Crystal record: Sn2CdBr6 (P-31m)

This crystal was derived from Pb2CdI6 (P-31m; itself a constructed crystal) by replacing I by Br, then replacing Pb by Sn.

r2SCAN+rVV10: meta-GGA DFT (VASP), gave the structure
HSE06: hybrid DFT (VASP), at the r2SCAN+rVV10 geometry
rev-vdW-DF2: plane-wave DFT (VASP), relaxed for itself

Computing times, on virtual CPUs of a shared AMD EPYC server
Method | k-points | One run
r2SCAN+rVV10 (VASP) | 4×4×4 | 3.2 min on 2 CPUs
rev-vdW-DF2 (VASP) | 4×4×4 | 2.4 min on 4 CPUs
mBEEF (VASP) | 4×4×4 | 5.7 min on 1 CPU
revTPSS (VASP) | 4×4×4 | 40 min on 1 CPU
HSEsol (VASP) | 2×2×2 | 1.8 min on 4 CPUs
HSE06 (VASP) | 3×3×3 | 4 min on 16 CPUs
One run is the wall time to compute the 9-atom cell from scratch, at fixed geometry with those k-points, plus any analysis of its bands, orbitals and charges, which differs between methods. Semilocal runs correct the energies, forces and stresses of HSE06 (VASP) for a coarse k-mesh, and a single run's time leaves them out.

A machine-learned potential finds that this structure, once disturbed, distorts and gains at least 8 meV per atom. The formation energy's elemental references include the Br2 molecule. The HSE06 k-mesh is coarse, which can put its gap about 0.05 eV off.

data_Sn2CdBr6
_symmetry_space_group_name_H-M 'P-31m'
_symmetry_Int_Tables_number 162
_cell_length_a 7.299
_cell_length_b 7.299
_cell_length_c 6.338
_cell_angle_alpha 90
_cell_angle_beta 90
_cell_angle_gamma 120
loop_
_atom_site_label
_atom_site_fract_x
_atom_site_fract_y
_atom_site_fract_z
Cd1 0 0 0
Br1 0 0.3133 0.2564
Sn1 0.3333 0.6667 0

Property | r2SCAN+rVV10 | HSE06 | rev-vdW-DF2
Band gap (eV) | 2.48 | 3.00 | 2.17
Formation energy (eV/atom) | −1.063 | n/a | −1.029
Volume per atom (Å³) | 32.49 | n/a | 32.73
Harmonic-mean electron mass (m_e) | 0.481 | n/a | n/a
Harmonic-mean hole mass (m_e) | 0.74 | n/a | n/a

In r2SCAN+rVV10 the gap is direct; the valence edge is mainly Br p and Sn s; the conduction edge is mainly Sn p. Local-orbital LDA in the program SIESTA disagrees on the volume per atom, giving 29.19 Å³.

At 0 K, local-orbital LDA in the program SIESTA finds it unstable, with imaginary vibration at the zone centre (down to 35i cm⁻¹).